Relaxed point defects in GaCdPS (Pca21)

Each is one defect in a periodic cell, named by the atoms that it adds and removes. Nearby atoms may have rearranged, and its site needn't be the most stable one. Unless it was free, the lattice is the bulk crystal's, which may come from another functional.

One S vacancy (Cd12Ga12P12S11, charge +2), relaxed in r2SCAN:
47
Lattice="-6.8874 0 6.4959 0 -8.072 6.4959 6.8874 8.072 6.4959" pbc="T T T"
P 0.704 0.806 2.28
Ga -0.616 -0.919 3.183
P -4.108 0.878 5.534
P -0.69 -0.82 5.554
P 2.785 0.879 5.571
S -0.404 2.931 5.803
S -0.429 -5.188 5.871
S 3.036 5.14 5.884
Cd 0.57 -2.9 5.955
Ga -2.868 -0.887 6.419
Ga 0.613 0.909 6.435
Cd 4.027 2.847 6.558
P -2.791 -0.897 8.787
P 4.105 -0.844 8.816
P 0.709 0.886 8.787
P 4.096 7.179 8.813
S 0.391 5.187 9.043
S -3.046 -5.149 9.059
S -3.024 2.863 9.064
S 3.84 2.919 9.108
S -6.456 -2.933 9.163
Ga -4.056 -7.202 9.681
Ga -4.055 0.861 9.732
Ga 2.859 0.899 9.75
Cd -3.95 -2.886 9.808
Ga -0.797 -0.471 9.804
Cd 6.302 2.825 9.773
Cd -0.513 2.9 9.754
Cd 2.863 5.199 9.786
Cd -0.743 -5.601 9.858
Cd 3.378 -2.923 9.913
P -0.68 -0.843 12.065
P 2.776 0.866 12.078
S -0.405 2.92 12.319
S -3.819 -2.926 12.385
S 3.011 5.172 12.355
Ga -6.269 -7.204 12.92
Cd -2.886 -5.237 13.005
Cd 0.558 -2.849 12.981
Ga -2.858 -0.878 12.962
Ga 4.05 -0.879 12.963
Ga 0.608 0.917 12.961
Cd 3.965 2.887 12.981
Cd 0.539 5.202 13.06
P 0.664 0.877 15.303
Ga -0.591 -0.871 16.205
P -0.667 -0.886 18.563

One S vacancy (Cd12Ga12P12S11, charge -2), relaxed in r2SCAN:
47
Lattice="-6.8874 0 6.4959 0 -8.072 6.4959 6.8874 8.072 6.4959" pbc="T T T"
P 0.763 0.758 2.319
Ga -0.538 -0.942 3.274
P 2.782 0.876 5.527
P -4.052 0.835 5.588
S -0.437 2.911 5.589
P -0.558 -1.008 5.658
S -0.421 -5.304 5.754
S 2.951 5.173 5.762
Ga 0.582 0.949 6.39
Cd 3.951 2.909 6.446
Ga -2.746 -0.914 6.504
Cd 0.462 -3.089 7.084
P 0.651 1.094 8.76
P 4.157 7.161 8.816
P -2.523 -0.949 8.865
P 4.002 -0.931 8.854
S 3.913 2.964 9.044
S -2.924 -5.199 9.093
S -6.381 -2.943 9.094
S -3.171 2.983 9.095
S 0.398 5.178 9.1
Cd -0.194 -4.88 9.231
Ga 2.83 0.954 9.639
Ga -3.976 -7.207 9.718
Cd 1.99 -2.451 9.727
Ga -3.908 0.833 9.652
Cd -3.875 -2.886 9.81
Ga -0.204 -0.915 9.756
Cd -0.724 2.933 9.752
Cd 2.886 5.206 9.788
P 2.753 0.865 12.028
P -0.723 -0.863 12.123
S -0.418 2.888 12.333
S -3.967 -2.892 12.39
S 3.054 5.14 12.36
Ga 4.011 -0.921 12.926
Ga -6.256 -7.276 12.955
Cd -2.878 -5.153 13.011
Cd 0.467 -2.916 13.013
Ga -2.893 -0.878 13.002
Ga 0.589 0.85 12.977
Cd 4.003 2.82 13.023
Cd 0.559 5.167 13.025
P 0.7 0.823 15.326
Ga -0.668 -0.906 16.196
Cd -0.499 2.84 16.211
P -0.681 -0.935 18.558

One S vacancy (Cd12Ga12P12S11, charge +1, atomic moments summing to 0.3 μB), relaxed in r2SCAN:
47
Lattice="-6.8874 0 6.4959 0 -8.072 6.4959 6.8874 8.072 6.4959" pbc="T T T"
P 0.723 0.785 2.295
Ga -0.588 -0.953 3.216
P -4.092 0.861 5.544
P -0.634 -0.901 5.599
P 2.8 0.887 5.552
S 3.01 5.173 5.748
S -0.401 2.925 5.8
S -0.366 -5.142 5.892
Ga -2.828 -0.892 6.439
Ga 0.619 0.899 6.428
Cd 3.991 2.907 6.499
Cd 0.597 -2.863 6.632
P -2.75 -0.913 8.803
P 4.073 -0.876 8.802
P 0.689 0.922 8.793
P 4.118 7.164 8.806
S -3.008 -5.161 9.081
S -6.451 -2.937 9.091
S -3.088 2.926 9.058
S 3.884 2.938 9.075
S 0.401 5.169 9.087
Ga -4.04 -7.222 9.684
Cd 2.739 -2.863 9.657
Ga -0.653 -0.679 9.741
Ga -4.008 0.876 9.707
Ga 2.871 0.926 9.701
Cd -0.616 -5.461 9.8
Cd -3.99 -2.886 9.799
Cd -0.611 2.9 9.753
Cd 6.358 2.851 9.79
Cd 2.887 5.194 9.799
P -0.647 -0.877 12.056
P 2.796 0.89 12.053
S -0.414 2.905 12.311
S -3.846 -2.905 12.365
S 3.034 5.161 12.361
Ga -6.269 -7.195 12.929
Ga -2.838 -0.873 12.942
Ga 4.041 -0.891 12.933
Ga 0.621 0.904 12.942
Cd -2.892 -5.213 12.989
Cd 0.58 -2.86 13.039
Cd 4.021 2.876 13
Cd 0.543 5.195 13.003
P 0.66 0.857 15.3
Ga -0.627 -0.9 16.202
P -0.668 -0.876 18.555

One S vacancy (Cd12Ga12P12S11, charge -3, atomic moments summing to 0.5 μB), relaxed in r2SCAN:
47
Lattice="-6.8874 0 6.4959 0 -8.072 6.4959 6.8874 8.072 6.4959" pbc="T T T"
P 0.761 0.766 2.283
Ga -0.552 -0.894 3.253
P 2.77 0.872 5.531
P -0.576 -0.963 5.617
P -4.064 0.841 5.572
S -0.471 2.907 5.655
S -0.406 -5.272 5.755
S 2.983 5.175 5.828
Ga 0.573 0.955 6.404
Ga -2.752 -0.898 6.489
Cd 3.953 2.895 6.452
Cd 0.388 -3.01 7.127
P -2.54 -0.936 8.849
P 0.67 1.108 8.76
P 4.148 7.163 8.816
P 3.95 -0.999 8.866
S -2.877 -5.211 9.097
S -6.38 -2.926 9.095
S 3.925 2.933 9.054
S -3.125 2.951 9.098
S 0.391 5.199 9.082
Cd 0.007 -4.847 9.39
Ga -3.918 0.822 9.649
Ga -3.977 -7.194 9.709
Ga -0.188 -0.949 9.663
Ga 2.828 0.913 9.652
Cd -0.692 2.936 9.748
Cd -3.848 -2.903 9.8
Cd 1.901 -2.633 9.77
Cd 2.882 5.188 9.756
P 2.759 0.873 12.041
P -0.739 -0.853 12.073
S -0.411 2.899 12.337
S 3.049 5.143 12.338
S -3.982 -2.892 12.374
Ga -6.264 -7.26 12.933
Ga 4.018 -0.913 12.942
Cd -2.902 -5.153 13.027
Cd 0.467 -2.898 12.971
Ga -2.896 -0.89 13.006
Ga 0.575 0.84 12.962
Cd 4.028 2.829 13.033
Cd 0.56 5.187 13.03
P 0.689 0.823 15.314
Ga -0.709 -0.901 16.182
Cd -0.481 2.853 16.214
P -0.685 -0.924 18.548

One P vacancy (Cd12Ga12P11S12, charge +3), relaxed in r2SCAN:
47
Lattice="-6.8874 0 6.4959 0 -8.072 6.4959 6.8874 8.072 6.4959" pbc="T T T"
Ga -0.93 -1.322 3.412
P -4.04 0.903 5.544
P -0.669 -0.91 5.641
P 2.825 0.88 5.64
S -0.409 -5.157 5.863
S -0.39 2.905 5.88
S 3.051 5.144 5.886
Ga 0.617 0.888 6.431
Cd 0.62 -2.884 6.541
Ga -2.873 -0.905 6.466
Cd 4.049 2.893 6.582
P -2.786 -0.936 8.817
P 4.094 -0.891 8.816
P 0.662 0.87 8.775
P 4.067 7.214 8.768
S -3.107 -5.151 8.989
S -6.471 -2.89 9.05
S 0.459 -2.886 9.087
S -3.051 2.933 9.099
S 3.849 2.933 9.122
S 0.402 5.167 9.069
Ga -4.055 -7.179 9.68
Ga -0.567 -0.881 9.709
Ga 2.84 0.884 9.674
Cd -0.496 2.881 9.739
Cd 6.311 2.854 9.716
Cd -4.033 -2.879 9.833
Cd 2.837 5.194 9.763
Cd 2.92 -2.841 9.862
Ga -3.514 0.91 9.932
Cd -0.926 -4.716 10.013
P 2.76 0.859 12.025
P -0.657 -0.873 12.059
Ga -6.311 -7.167 12.335
S -0.404 2.897 12.304
S 3.043 5.172 12.332
S -3.827 -2.929 12.355
Ga 4.016 -0.884 12.898
Ga 0.601 0.895 12.941
Cd 3.962 2.854 12.911
Cd 0.586 -2.828 13.022
Ga -2.807 -0.919 12.976
Cd 0.573 5.158 12.951
Cd -2.876 -5.185 13.056
P 0.654 0.862 15.308
Ga -0.62 -0.918 16.154
P -0.694 -0.949 18.53

One P vacancy (Cd12Ga12P11S12, charge -3), loosely relaxed in r2SCAN:
47
Lattice="-6.8874 0 6.4959 0 -8.072 6.4959 6.8874 8.072 6.4959" pbc="T T T"
Cd 0.335 1.644 2.594
Ga -0.678 -0.628 3.311
S -0.549 -4.963 5.517
P -4.202 0.924 5.58
P 2.816 0.854 5.648
S -0.331 2.832 5.632
P -0.749 -0.88 5.708
S 3.019 5.171 5.817
Ga 0.443 -6.86 6.548
Ga 0.591 0.891 6.482
Cd 3.966 2.888 6.511
Cd 0.479 -2.879 6.61
Ga -2.917 -0.801 6.561
P 4.01 7.145 8.847
P 4.081 -0.92 8.858
P -2.886 -0.785 8.918
P 0.655 0.819 8.854
S -2.785 3.033 9.039
S -2.914 -5.212 9.115
S -6.469 -2.729 9.104
S 3.775 2.919 9.08
S 0.4 5.197 9.091
S 0.291 -3.079 9.153
Ga -4.047 -7.162 9.714
Cd 2.777 -2.942 9.702
Ga -0.651 -0.972 9.694
Ga 2.831 0.847 9.716
Cd -3.962 -2.946 9.751
Ga -4.112 1.14 9.759
Cd -0.42 2.865 9.832
Cd 2.852 5.194 9.847
P -0.663 -0.913 12.087
P 2.774 0.892 12.076
S -3.886 -2.928 12.376
S -0.389 2.949 12.407
S 2.983 5.188 12.407
Cd -2.761 -5.239 12.924
Cd 0.505 -2.992 12.981
Ga -2.839 -0.908 12.994
Ga 4.032 -0.881 12.987
Ga 0.599 0.86 12.966
Cd 4.011 2.89 13.074
Cd 0.516 5.362 13.059
P 0.636 0.876 15.31
Cd -0.549 2.995 15.991
Ga -0.641 -0.876 16.248
P -0.689 -0.737 18.581

One P vacancy (Cd12Ga12P11S12, charge -1), relaxed in r2SCAN:
47
Lattice="-6.8874 0 6.4959 0 -8.072 6.4959 6.8874 8.072 6.4959" pbc="T T T"
Ga -0.205 -0.738 3.361
S -0.507 -4.951 5.555
P -4.183 0.945 5.613
S -0.363 2.852 5.61
P -0.693 -0.824 5.684
P 2.739 0.837 5.667
S 3.032 5.216 5.884
Ga -2.92 -0.835 6.473
Cd 3.957 2.891 6.459
Ga 0.483 -6.82 6.587
Cd 0.545 -2.824 6.562
Ga 0.563 0.94 6.557
P -2.891 -0.91 8.833
P 4.09 -0.907 8.873
P 0.595 0.896 8.902
P 4.349 7.263 8.889
Cd -0.176 -5.739 9.007
S 3.814 2.91 9.04
S -2.819 -5.24 9.063
S 0.336 -2.975 9.117
S -6.36 -2.862 9.097
S -3.251 2.762 9.121
S 0.411 5.161 9.119
Ga -3.961 -7.185 9.738
Ga -0.679 -0.916 9.717
Ga 2.81 0.876 9.721
Cd 2.971 5.26 9.719
Cd -3.866 -3.035 9.78
Cd 2.841 -2.948 9.763
Ga -4.505 0.531 9.847
Cd -0.728 2.869 9.799
P -0.68 -0.888 12.088
P 2.784 0.898 12.076
S 2.986 5.206 12.3
S -3.849 -2.945 12.38
S -0.417 2.946 12.374
Ga 0.607 0.881 12.947
Cd -2.779 -5.235 13.035
Cd 0.5 -2.955 12.984
Ga -2.848 -0.919 13.004
Ga 4.091 -0.828 13.012
Cd 3.983 2.935 12.972
Cd 0.526 5.316 13.019
P 0.73 0.839 15.298
Cd -0.551 2.883 16.028
Ga -0.596 -0.862 16.255
P -0.63 -0.705 18.626

One P vacancy (Cd12Ga12P11S12, charge +2, atomic moments summing to 0.4 μB), relaxed in r2SCAN:
47
Lattice="-6.8874 0 6.4959 0 -8.072 6.4959 6.8874 8.072 6.4959" pbc="T T T"
Ga -0.632 -0.93 3.272
P -4.045 0.891 5.541
P -0.66 -0.893 5.602
P 2.792 0.877 5.636
S -0.41 -5.166 5.862
S -0.391 2.89 5.886
S 3.042 5.161 5.884
Cd 0.598 -2.866 6.528
Ga -2.848 -0.909 6.451
Ga 0.602 0.859 6.477
Cd 4.026 2.888 6.555
P -2.81 -0.913 8.807
P 4.087 -0.9 8.822
P 0.653 0.862 8.816
P 4.134 7.204 8.811
S -3.063 -5.172 9.014
S -6.464 -2.862 9.072
S 0.41 -2.913 9.088
S -3.087 2.915 9.099
S 3.855 2.916 9.108
S 0.415 5.155 9.09
Ga -4.047 -7.203 9.664
Ga -0.614 -0.882 9.72
Ga 2.838 0.877 9.693
Cd 6.328 2.89 9.709
Cd -4.017 -2.892 9.793
Cd 2.883 -2.859 9.84
Cd -0.547 2.867 9.754
Cd 2.891 5.197 9.756
Cd -0.782 -4.943 9.945
Ga -3.798 0.885 9.857
P 2.765 0.859 12.041
P -0.668 -0.877 12.071
S -3.84 -2.927 12.339
S -0.409 2.902 12.319
S 3.044 5.167 12.326
Ga -6.304 -7.182 12.417
Ga 0.598 0.892 12.946
Cd 3.964 2.859 12.933
Cd -2.884 -5.182 13.047
Cd 0.569 -2.843 13.029
Ga -2.826 -0.914 12.97
Ga 4.021 -0.873 12.953
Cd 0.582 5.166 13
P 0.651 0.865 15.312
Ga -0.618 -0.92 16.162
P -0.698 -0.952 18.543

One P vacancy (Cd12Ga12P11S12, charge -2, atomic moments summing to 0.6 μB), loosely relaxed in r2SCAN:
47
Lattice="-6.8874 0 6.4959 0 -8.072 6.4959 6.8874 8.072 6.4959" pbc="T T T"
Cd 0.247 1.64 2.582
Ga -0.618 -0.785 3.374
S -0.538 -4.944 5.522
P -4.208 0.936 5.579
S -0.343 2.838 5.628
P -0.725 -0.864 5.733
P 2.807 0.866 5.682
S 3.02 5.192 5.837
Ga 0.429 -6.852 6.52
Ga -2.933 -0.798 6.534
Ga 0.591 0.925 6.513
Cd 3.981 2.913 6.503
Cd 0.508 -2.875 6.621
P 4.081 -0.903 8.856
P -2.883 -0.826 8.896
P 0.633 0.856 8.873
P 4.092 7.183 8.851
S -2.832 -5.238 9.114
S -6.419 -2.76 9.093
S 3.786 2.936 9.069
S -2.972 2.953 9.065
S 0.391 5.187 9.083
S 0.295 -3.04 9.155
Ga -4.028 -7.145 9.713
Cd 2.776 -2.903 9.731
Ga -0.644 -0.955 9.699
Ga 2.826 0.875 9.713
Cd -3.899 -2.994 9.759
Ga -4.156 0.975 9.828
Cd -0.543 2.88 9.802
Cd 2.863 5.217 9.816
P -0.668 -0.892 12.083
P 2.78 0.91 12.072
S -3.876 -2.929 12.375
S -0.396 2.96 12.383
S 2.991 5.201 12.381
Cd -2.77 -5.234 12.935
Cd 0.499 -2.975 12.965
Ga -2.837 -0.914 12.995
Ga 4.046 -0.86 12.973
Ga 0.604 0.881 12.951
Cd 0.52 5.354 13.026
Cd 4.015 2.905 13.064
P 0.659 0.878 15.298
Cd -0.559 2.966 16.004
Ga -0.631 -0.865 16.235
P -0.677 -0.73 18.574

One Cd vacancy (Cd11Ga12P12S12, charge -2), relaxed in r2SCAN:
47
Lattice="-6.8874 0 6.4959 0 -8.072 6.4959 6.8874 8.072 6.4959" pbc="T T T"
P 0.644 0.87 2.321
Ga -0.612 -0.865 3.308
P -0.586 -1.049 5.626
P -4.103 0.871 5.572
P 2.782 0.876 5.551
S -0.421 2.874 5.836
S 3.023 5.173 5.821
S -0.316 -5.111 5.894
Ga -2.754 -0.863 6.433
Ga 0.572 0.792 6.421
Cd 3.989 2.871 6.494
P -2.786 -0.882 8.816
P 4.101 -0.886 8.808
P 0.662 0.855 8.803
P 4.108 7.202 8.823
S 0.366 -2.887 9.007
S -3.048 -5.142 9.075
S -6.491 -2.896 9.074
S -3.039 2.93 9.065
S 3.881 2.914 9.075
S 0.413 5.166 9.082
Ga -4.042 -7.173 9.712
Cd -0.52 -5.14 9.731
Cd 2.775 -2.868 9.698
Ga -0.59 -0.943 9.703
Ga -4.051 0.884 9.681
Ga 2.839 0.88 9.691
Cd -0.564 2.842 9.725
Cd 2.904 5.198 9.783
Cd -4.015 -2.851 9.865
Cd 6.376 2.88 9.876
P -0.66 -0.862 12.076
P 2.799 0.905 12.061
S -0.402 2.915 12.308
S 3.035 5.162 12.342
S -3.957 -2.862 12.388
Ga -6.313 -7.145 12.94
Cd -2.949 -5.106 12.941
Ga -2.863 -0.932 12.923
Cd 0.523 -2.895 12.982
Ga 4.047 -0.878 12.953
Ga 0.612 0.896 12.954
Cd 4.121 2.888 12.986
Cd 0.568 5.213 13.035
P 0.656 0.882 15.315
Ga -0.617 -0.89 16.2
P -0.663 -0.883 18.561

One Cd vacancy (Cd11Ga12P12S12, charge -1, atomic moments summing to 0.5 μB), relaxed in r2SCAN:
47
Lattice="-6.8874 0 6.4959 0 -8.072 6.4959 6.8874 8.072 6.4959" pbc="T T T"
P 0.658 0.883 2.311
Ga -0.592 -0.902 3.153
P -0.741 -0.734 5.513
P -4.08 0.869 5.576
P 2.812 0.881 5.552
S -0.443 2.875 5.837
S 3.022 5.165 5.809
S -0.287 -5.095 5.877
Ga -2.875 -0.933 6.51
Ga 0.66 0.897 6.488
Cd 4.005 2.886 6.503
P 4.108 -0.89 8.815
P 0.668 0.857 8.837
P 4.095 7.181 8.809
S 0.361 -2.88 8.935
P -2.788 -0.9 8.852
S -3.036 -5.156 9.084
S -6.475 -2.919 9.094
S -3.044 2.929 9.071
S 3.885 2.91 9.08
S 0.418 5.154 9.093
Ga -4.031 -7.184 9.709
Cd -0.513 -5.121 9.721
Cd 2.763 -2.863 9.688
Ga -0.576 -0.963 9.705
Ga -4.044 0.891 9.684
Ga 2.857 0.877 9.704
Cd -0.574 2.847 9.74
Cd 2.9 5.178 9.783
Cd -3.996 -2.88 9.891
Cd 6.362 2.838 9.866
P -0.657 -0.882 12.072
P 2.806 0.896 12.068
S -0.397 2.898 12.319
S -4.018 -2.837 12.409
S 3.038 5.121 12.353
Ga -6.308 -7.144 12.928
Ga -2.855 -0.939 12.937
Ga 4.05 -0.893 12.934
Cd -2.984 -5.079 12.96
Cd 0.537 -2.897 13.004
Ga 0.618 0.878 12.955
Cd 4.156 2.846 13.001
Cd 0.554 5.188 13.031
P 0.671 0.865 15.314
Ga -0.607 -0.9 16.201
P -0.649 -0.888 18.564

One Ga vacancy (Cd12Ga11P12S12, charge -3), loosely relaxed in r2SCAN:
47
Lattice="-6.8874 0 6.4959 0 -8.072 6.4959 6.8874 8.072 6.4959" pbc="T T T"
P 0.705 0.807 2.1
Ga -0.535 -0.808 3.202
P -0.658 -0.841 5.578
P -4.304 0.821 5.575
P 2.791 0.884 5.575
S -0.424 2.913 5.809
S 2.988 5.139 5.84
S -0.366 -5.153 5.88
Ga -2.874 -0.784 6.399
Cd 0.455 -2.903 6.469
Ga 0.605 0.906 6.457
Cd 4.019 2.879 6.516
P -2.78 -0.865 8.804
P 4.106 -0.886 8.824
P 0.673 0.874 8.822
P 4.142 7.175 8.798
S -3.003 -5.159 9.059
S -6.473 -2.912 9.095
S 0.396 -2.905 9.104
S -3.026 2.902 9.059
S 3.885 2.907 9.087
S 0.418 5.158 9.099
Cd -0.475 -5.356 9.679
Cd -3.985 -2.888 9.746
Ga -0.618 -0.892 9.703
Ga -4.146 0.86 9.691
Ga 2.852 0.881 9.724
Ga -3.986 -7.215 9.773
Cd 2.885 -2.898 9.752
Cd -0.564 2.863 9.766
Cd 2.924 5.214 9.806
Cd 6.408 2.839 9.885
P -0.666 -0.856 12.071
P 2.785 0.875 12.073
S -3.861 -2.909 12.347
S -0.383 2.945 12.339
S 3.009 5.167 12.365
Cd -2.976 -5.327 12.918
Ga 4.13 -0.901 12.906
Cd 0.513 -2.875 13.027
Ga -2.851 -0.89 12.96
Ga 0.618 0.902 12.982
Cd 4.103 2.889 12.954
Cd 0.49 5.373 12.996
P 0.688 0.845 15.318
Ga -0.618 -0.885 16.311
P -0.613 -0.656 18.612

One Ga vacancy (Cd12Ga11P12S12, charge -2, atomic moments summing to 0.5 μB), loosely relaxed in r2SCAN:
47
Lattice="-6.8874 0 6.4959 0 -8.072 6.4959 6.8874 8.072 6.4959" pbc="T T T"
P 0.725 0.823 2.097
Ga -0.535 -0.791 3.189
P -4.174 0.796 5.54
P -0.707 -0.791 5.568
P 2.772 0.891 5.586
S -0.474 2.922 5.812
S 3.042 5.173 5.844
S -0.323 -5.14 5.887
Cd 0.416 -2.857 6.469
Ga -2.893 -0.917 6.474
Ga 0.584 0.929 6.475
Cd 4.019 2.885 6.51
P -2.788 -0.882 8.842
P 4.102 -0.892 8.823
P 0.671 0.876 8.832
P 4.138 7.176 8.801
S -3.019 -5.186 9.103
S -6.489 -2.9 9.104
S 0.392 -2.907 9.096
S -3.032 2.902 9.08
S 3.888 2.902 9.08
S 0.433 5.155 9.074
Ga -4.067 -7.229 9.676
Cd -0.466 -5.342 9.677
Ga -0.609 -0.897 9.705
Ga -4.145 0.862 9.713
Ga 2.859 0.883 9.718
Cd -4.005 -2.903 9.759
Cd 2.875 -2.893 9.758
Cd -0.56 2.87 9.761
Cd 2.928 5.192 9.788
Cd 6.387 2.855 9.892
P -0.666 -0.859 12.068
P 2.807 0.887 12.069
S -0.386 2.934 12.328
S -3.905 -2.879 12.352
S 3.011 5.112 12.362
Ga 4.173 -0.854 12.915
Cd -3.009 -5.236 12.978
Cd 0.543 -2.875 12.999
Ga -2.85 -0.878 12.963
Ga 0.623 0.902 12.955
Cd 4.145 2.86 12.984
Cd 0.492 5.324 13.009
P 0.633 0.853 15.293
Ga -0.618 -0.915 16.274
P -0.533 -0.685 18.573

One interstitial S atom (Cd12Ga12P12S13, charge -2), loosely relaxed in r2SCAN:
49
Lattice="-6.8874 0 6.4959 0 -8.072 6.4959 6.8874 8.072 6.4959" pbc="T T T"
P 0.587 0.695 2.397
Ga -0.604 -1.06 3.274
P -4.053 0.875 5.528
S -0.646 -5.2 5.57
P -0.643 -0.945 5.63
P 2.747 0.933 5.576
S 3.007 5.192 5.748
S -0.441 2.911 5.813
Ga -2.832 -0.869 6.449
Cd 4.013 2.942 6.389
Ga 0.575 0.906 6.456
Cd 0.554 -2.966 6.554
S 1.636 -4.875 7.746
P 4.085 -0.975 8.82
P -2.848 -0.821 8.799
P 0.679 0.857 8.809
P 4.125 7.121 8.799
S -3.024 -5.204 9.032
S 3.777 2.863 8.98
S 0.438 5.17 9.034
S -6.477 -3.038 9.1
S 0.19 -2.716 9.313
S -2.674 2.805 9.351
Cd 2.776 -3.073 9.567
Ga -4.004 -7.248 9.699
Cd -0.489 -5.213 9.685
Cd -3.953 -2.891 9.686
Ga 2.842 0.795 9.679
Ga -4.086 0.938 9.701
Ga -0.731 -0.74 9.782
Cd 2.894 5.156 9.762
Cd -0.258 2.873 9.915
P 2.77 0.828 12.033
P -0.708 -0.743 12.121
S -3.746 -2.772 12.187
S 3.018 5.171 12.333
S -0.314 2.973 12.463
Cd 0.508 -2.831 12.903
Ga 4.09 -0.908 12.92
Ga -6.211 -6.904 13.044
Ga -2.867 -0.806 12.96
Ga 0.642 0.899 12.99
Cd 3.909 2.847 12.976
Cd -2.919 -5.132 13.137
Cd 0.556 5.341 13.057
P 0.709 0.775 15.306
Cd -0.633 2.731 16.068
Ga -0.618 -0.939 16.226
P -0.616 -0.765 18.573

One interstitial S atom (Cd12Ga12P12S13, charge -1, atomic moments summing to 0.6 μB), loosely relaxed in r2SCAN:
49
Lattice="-6.8874 0 6.4959 0 -8.072 6.4959 6.8874 8.072 6.4959" pbc="T T T"
P 0.677 0.796 2.305
Ga -0.629 -0.952 3.265
P -4.07 0.874 5.521
S -0.606 -5.23 5.575
P -0.647 -0.922 5.619
P 2.757 0.896 5.564
S -0.441 2.902 5.8
S 3.005 5.165 5.775
Cd 4.013 2.905 6.406
Ga -2.84 -0.874 6.451
Ga 0.587 0.906 6.453
Cd 0.474 -2.999 6.589
S 1.539 -5.003 7.907
P 4.089 -0.964 8.827
P -2.826 -0.852 8.811
P 0.692 0.897 8.802
P 4.126 7.158 8.777
S -3.03 -5.181 9.032
S 3.802 2.88 8.987
S 0.474 5.2 9.021
S -6.454 -2.923 9.105
S 0.236 -2.674 9.25
S -2.661 2.836 9.306
Cd 2.805 -3.046 9.636
Ga -4.013 -7.226 9.682
Cd -0.544 -5.147 9.723
Ga 2.852 0.817 9.674
Ga -4.014 0.927 9.703
Cd -3.952 -2.888 9.783
Ga -0.7 -0.712 9.765
Cd 2.926 5.175 9.756
Cd -0.242 2.919 9.9
P 2.756 0.831 12.026
P -0.722 -0.781 12.107
S -3.841 -2.871 12.325
S 3.035 5.167 12.325
S -0.328 2.958 12.447
Ga -6.276 -7.077 12.904
Cd 0.513 -2.843 12.91
Ga 4.058 -0.911 12.902
Ga -2.88 -0.852 12.978
Ga 0.62 0.886 12.983
Cd 3.921 2.84 12.966
Cd 0.581 5.298 13.051
Cd -2.919 -5.198 13.165
P 0.694 0.817 15.306
Cd -0.606 2.816 16.055
Ga -0.607 -0.927 16.188
P -0.652 -0.852 18.536

One interstitial P atom (Cd12Ga12P13S12, charge +1), loosely relaxed in r2SCAN:
49
Lattice="-6.8874 0 6.4959 0 -8.072 6.4959 6.8874 8.072 6.4959" pbc="T T T"
P 0.941 0.444 2.088
Ga -0.64 -0.878 3.24
P -3.983 0.858 5.5
P -0.625 -0.811 5.579
P 2.774 0.935 5.575
S -0.522 2.947 5.891
S 2.999 5.161 5.891
S -0.363 -5.315 6.191
Ga -2.77 -0.878 6.49
Ga 0.602 0.98 6.468
Cd 0.59 -2.732 6.604
Cd 4.01 2.904 6.577
P 0.776 -5.512 8.092
P -2.663 -0.865 8.841
P 4.089 -0.855 8.815
P 0.715 1.042 8.817
P 4.123 7.195 8.8
S 0.455 5.195 9.047
S -3.16 -5.104 9.071
S -6.45 -2.891 9.188
S 0.439 -2.649 9.166
S -2.977 2.944 9.198
S 3.931 2.962 9.173
Ga -3.997 -7.195 9.672
Ga -3.893 0.865 9.743
Ga 2.873 0.93 9.714
Cd -3.96 -2.787 9.827
Cd 2.899 -2.838 9.828
Ga -0.527 -0.683 9.751
Cd -0.505 2.969 9.844
Cd 2.895 5.233 9.814
Cd -0.805 -4.865 9.93
P -0.726 7.009 11.987
P -0.682 -0.8 12.099
P 2.782 0.867 12.069
S -3.859 -2.869 12.375
S -0.392 2.911 12.41
S 3.068 5.193 12.379
Ga -6.108 -7.61 12.73
Cd 0.504 -2.839 12.975
Ga 4.026 -0.898 12.954
Ga -2.858 -0.828 12.968
Ga 0.62 0.901 13.007
Cd 3.949 2.866 13.03
Cd 0.599 5.15 13.106
Cd -3.048 -5.168 13.153
P 0.694 0.838 15.365
Ga -0.622 -0.932 16.146
Cd -0.476 2.876 16.162

One interstitial P atom (Cd12Ga12P13S12, charge +3), loosely relaxed in r2SCAN:
49
Lattice="-6.8874 0 6.4959 0 -8.072 6.4959 6.8874 8.072 6.4959" pbc="T T T"
P 0.666 0.833 2.291
Ga -0.647 -0.891 3.202
P -4.13 0.874 5.549
P 2.78 0.908 5.55
P -0.708 -0.826 5.565
S -0.397 2.986 5.736
S -0.473 -5.216 5.849
S 3.061 5.145 5.917
Cd 0.487 -2.94 6.176
Ga 0.561 0.981 6.328
Ga -2.885 -0.884 6.433
Cd 4.03 2.846 6.548
P 1.716 -1.068 8.159
P -2.851 -0.917 8.794
P 3.94 -0.868 8.789
P 0.693 0.818 8.774
P 4.069 7.198 8.824
S -2.952 2.798 9.002
S 0.351 5.132 9.046
S -3.108 -5.151 9.083
S 0.583 -2.691 9.097
S 3.833 2.983 9.089
S -6.516 -2.915 9.167
Ga -4.089 -7.204 9.706
Cd -0.698 -5.409 9.73
Ga -4.077 0.841 9.702
Cd -4.039 -2.895 9.798
Ga -0.796 -0.824 9.8
Ga 2.915 1.051 9.836
Cd 6.307 2.851 9.781
Cd 2.835 5.245 9.809
Cd 3.166 -3.111 9.948
Cd -0.606 2.951 9.918
P -0.661 -0.855 12.102
P 2.77 0.87 12.128
S 3.002 5.173 12.348
S -3.844 -2.934 12.366
S -0.378 2.908 12.397
Ga -6.281 -7.187 12.94
Cd -2.869 -5.227 12.914
Ga -2.848 -0.885 12.865
Cd 0.578 -2.848 12.983
Ga 4.048 -0.887 12.984
Ga 0.596 0.89 12.986
Cd 3.947 2.91 13.029
Cd 0.568 5.21 13.116
P 0.594 0.845 15.322
Ga -0.518 -0.946 16.315
P -0.673 -0.907 18.62
